Relaxed structures: Im-3m W(110) on Pmmn Cu3Ge(100)

10 cells of W(110) on 3 of Cu3Ge(100), with [3-31] along [01-1]; the film is strained by +1.2% and −0.9% in the plane and +0.0% along its normal. The learned potential PET-MAD placed the film on the substrate, for up to three pairs of terminations. DFT then relaxed up to 6 Å on each side of the interface, with the rest of the substrate held and the rest of the film rigid, and the same atoms of each slab alone.

The interface (Cu54Ge18W60), relaxed in r2SCAN+rVV10:
132
Lattice="4.5194 5.2182 0 -9.0388 5.2182 0 0 0 38.4" pbc="T T F"
Ge -0.774 2.613 7.315
Ge -5.293 7.831 7.315
Ge -0.773 7.831 7.315
Cu -5.272 5.222 7.449
Cu -0.752 5.222 7.449
Cu 3.767 5.222 7.449
Cu -3.01 3.897 7.462
Cu 1.51 3.897 7.462
Cu -7.527 6.544 7.461
Cu -3.007 6.544 7.461
Cu 1.512 6.544 7.461
Cu -3.01 9.116 7.462
Cu -1.502 1.333 9.516
Cu -3.807 2.611 9.526
Cu 0.712 2.611 9.526
Cu -6.021 3.891 9.514
Cu -1.502 3.891 9.514
Cu 3.018 3.891 9.514
Ge -8.24 5.221 9.482
Ge -3.721 5.221 9.482
Ge 0.799 5.221 9.482
Cu -6.022 6.551 9.516
Cu -1.502 6.551 9.516
Cu -3.807 7.829 9.526
Ge -0.779 2.609 11.598
Cu -2.999 3.921 11.569
Cu 1.52 3.921 11.569
Cu -5.252 5.218 11.566
Cu -0.733 5.218 11.566
Cu 3.786 5.218 11.566
Cu -7.518 6.516 11.569
Cu -2.998 6.516 11.569
Cu 1.521 6.516 11.569
Ge -5.298 7.827 11.598
Ge -0.779 7.827 11.598
Cu -2.999 9.139 11.569
Cu -1.518 1.308 13.632
Ge -8.249 5.234 13.643
Ge -3.744 5.218 13.623
Ge 0.781 5.193 13.641
Cu -1.528 6.503 13.648
Cu -3.778 2.611 13.657
Cu 0.769 2.622 13.687
Cu -6.048 3.897 13.659
Cu -1.523 3.896 13.663
Cu 2.99 3.906 13.687
Cu -6.036 6.535 13.662
Cu -3.768 7.839 13.673
Ge -0.836 2.632 15.698
Cu -3.046 3.884 15.744
Cu -5.284 5.253 15.7
Cu 3.816 5.251 15.727
Cu 1.529 6.438 15.685
Cu -3.004 6.474 15.747
Ge -0.792 7.754 15.69
Cu -2.97 9.106 15.743
Cu -0.736 5.19 15.78
Cu -7.521 6.53 15.772
Ge -5.286 7.863 15.771
Cu 1.589 3.896 15.868
Cu -1.585 1.561 17.789
Cu -3.812 2.394 17.75
Cu 0.435 2.693 17.797
Cu -5.844 3.863 17.759
Ge -7.904 5.045 17.828
Ge -3.975 5.27 17.781
Cu -1.785 4.209 17.887
Ge 0.783 5.101 17.906
Cu -1.615 6.681 17.889
Cu -6.319 7.2 17.94
Cu -3.834 7.763 17.883
Cu 3.187 4.377 18.011
W 0.424 0.741 20.022
W -5.838 5.835 20.037
W -1.309 3.219 20.123
W -4.056 3.333 20.072
W 1.408 3.306 20.097
W -3.12 5.912 20.072
W -0.438 5.896 20.087
W 2.254 5.901 20.104
W -4.951 8.475 20.142
W -2.27 8.496 20.092
W -3.158 1.998 22.301
W -0.437 1.991 22.309
W -7.665 4.607 22.285
W -4.954 4.603 22.282
W -2.234 4.597 22.302
W 0.469 4.6 22.308
W 3.189 4.607 22.307
W -6.769 7.193 22.279
W -4.056 7.201 22.308
W -1.341 7.21 22.295
W 0.469 0.686 24.531
W -4.052 3.296 24.525
W -1.338 3.295 24.53
W 1.375 3.295 24.524
W -5.86 5.903 24.527
W -3.148 5.903 24.526
W -0.436 5.905 24.533
W 2.275 5.905 24.529
W -4.954 8.512 24.528
W -2.243 8.515 24.522
W -3.148 1.992 26.76
W -0.436 1.992 26.76
W -7.667 4.601 26.76
W -4.955 4.601 26.76
W -2.244 4.601 26.76
W 0.468 4.601 26.76
W 3.179 4.601 26.76
W -6.763 7.21 26.76
W -4.052 7.21 26.76
W -1.34 7.21 26.76
W 0.47 0.686 28.986
W -4.05 3.295 28.986
W -1.338 3.295 28.986
W 1.373 3.295 28.986
W -5.857 5.904 28.986
W -3.146 5.904 28.986
W -0.434 5.904 28.986
W 2.277 5.904 28.986
W -4.954 8.513 28.986
W -2.242 8.513 28.986
W -3.146 1.987 31.136
W -0.434 1.987 31.136
W -7.665 4.596 31.136
W -4.953 4.596 31.136
W -2.242 4.596 31.136
W 0.47 4.596 31.136
W 3.181 4.596 31.136
W -6.761 7.205 31.136
W -4.05 7.205 31.136
W -1.338 7.205 31.136

The strained slab of Im-3m W(110) alone (W60), relaxed in r2SCAN+rVV10:
60
Lattice="4.5194 5.2182 0 -9.0388 5.2182 0 0 0 24" pbc="T T F"
W 0.457 0.686 6.491
W -4.062 3.296 6.491
W -1.351 3.295 6.491
W 1.361 3.295 6.491
W -5.87 5.905 6.491
W -3.158 5.904 6.491
W -0.446 5.904 6.491
W 2.265 5.904 6.491
W -4.966 8.513 6.491
W -2.254 8.514 6.491
W -3.159 1.992 8.645
W -0.448 1.992 8.645
W -7.678 4.601 8.645
W -4.967 4.601 8.645
W -2.255 4.601 8.645
W 0.456 4.601 8.645
W 3.168 4.601 8.645
W -6.775 7.21 8.645
W -4.063 7.21 8.645
W -1.351 7.21 8.645
W 0.456 0.688 10.89
W -4.064 3.297 10.89
W -1.352 3.297 10.89
W 1.36 3.297 10.89
W -5.871 5.906 10.89
W -3.16 5.906 10.89
W -0.448 5.906 10.89
W 2.264 5.906 10.89
W -4.967 8.515 10.89
W -2.256 8.515 10.89
W -3.16 1.993 13.119
W -0.448 1.993 13.119
W -7.679 4.602 13.119
W -4.968 4.602 13.119
W -2.256 4.602 13.119
W 0.456 4.602 13.119
W 3.167 4.602 13.119
W -6.775 7.211 13.119
W -4.064 7.211 13.119
W -1.352 7.211 13.119
W 0.457 0.687 15.345
W -4.062 3.296 15.345
W -1.35 3.296 15.345
W 1.361 3.296 15.345
W -5.87 5.905 15.345
W -3.158 5.905 15.345
W -0.447 5.905 15.345
W 2.265 5.905 15.345
W -4.966 8.514 15.345
W -2.254 8.514 15.345
W -3.158 1.988 17.496
W -0.446 1.988 17.496
W -7.677 4.597 17.496
W -4.966 4.597 17.496
W -2.254 4.597 17.496
W 0.458 4.597 17.496
W 3.169 4.597 17.496
W -6.773 7.206 17.496
W -4.062 7.206 17.496
W -1.35 7.206 17.496
